Relaxed crystal structures

LiHfS2 (R3m), relaxed in PBEsol:
{"group": "R3m", "cell": {"a": 3.492, "c": 38.039}, "sites": [["Li", "3a", 0, 0, 0.0831], ["Li", "3a", 0, 0, 0.2474], ["Hf", "3a", 0, 0, -0.0018], ["Hf", "3a", 0, 0, 0.1651], ["S", "3a", 0, 0, 0.3725], ["S", "3a", 0, 0, 0.624], ["S", "3a", 0, 0, 0.7899], ["S", "3a", 0, 0, 0.8736]]}
